Relaxed crystal structures

TiH2 (I4/mmm), relaxed in r2SCAN:
{"group": "I4/mmm", "cell": {"a": 3.195, "c": 4.171}, "sites": [["Ti", "2a", 0, 0, 0], ["H", "4d", 0, 0.5, 0.25]]}

TiMoH4 (P4/mmm), relaxed in r2SCAN:
{"group": "P4/mmm", "cell": {"a": 3.127, "c": 4.344}, "sites": [["Mo", "1a", 0, 0, 0], ["Ti", "1d", 0.5, 0.5, 0.5], ["H", "4i", 0, 0.5, 0.2452]]}

TiMoH4 (R-3m), relaxed in r2SCAN:
{"group": "R-3m", "cell": {"a": 3.124, "c": 15.082}, "sites": [["Mo", "3a", 0, 0, 0], ["Ti", "3b", 0, 0, 0.5], ["H", "6c", 0, 0, 0.1245], ["H", "6c", 0, 0, 0.3738]]}

TiMo3 (Fm-3m), relaxed in r2SCAN:
{"group": "Fm-3m", "cell": {"a": 6.29}, "sites": [["Ti", "4a", 0, 0, 0], ["Mo", "4b", 0.5, 0.5, 0.5], ["Mo", "8c", 0.25, 0.25, 0.25]]}

TiMoH4 (P4/mmm), relaxed in PBEsol:
{"group": "P4/mmm", "cell": {"a": 3.102, "c": 4.326}, "sites": [["Mo", "1a", 0, 0, 0], ["Ti", "1d", 0.5, 0.5, 0.5], ["H", "4i", 0, 0.5, 0.2469]]}

Ti2Mo3H2 (I4/mmm), relaxed in r2SCAN:
{"group": "I4/mmm", "cell": {"a": 3.175, "c": 16.601}, "sites": [["Mo", "2a", 0, 0, 0], ["Mo", "4e", 0, 0, 0.4077], ["Ti", "4e", 0, 0, 0.1887], ["H", "4d", 0, 0.5, 0.25]]}

Ti3H7 (P-3m1), relaxed in r2SCAN:
{"group": "P-3m1", "cell": {"a": 3.13, "c": 7.652}, "sites": [["Ti", "1a", 0, 0, 0], ["Ti", "2d", "1/3", "2/3", 0.3359], ["H", "2c", 0, 0, 0.2442], ["H", "2d", "1/3", "2/3", 0.0841], ["H", "2d", "1/3", "2/3", 0.5976], ["H", "1b", 0, 0, 0.5]]}

Ti2H3 (P-4m2), relaxed in PBEsol:
{"group": "P-4m2", "cell": {"a": 3.037, "c": 4.403}, "sites": [["Ti", "2g", 0, 0.5, 0.2589], ["H", "1a", 0, 0, 0], ["H", "1b", 0.5, 0.5, 0], ["H", "1c", 0.5, 0.5, 0.5]]}

TiH2 (Fm-3m), relaxed in PBEsol:
{"group": "Fm-3m", "cell": {"a": 4.376}, "sites": [["Ti", "4a", 0, 0, 0], ["H", "8c", 0.25, 0.25, 0.25]]}
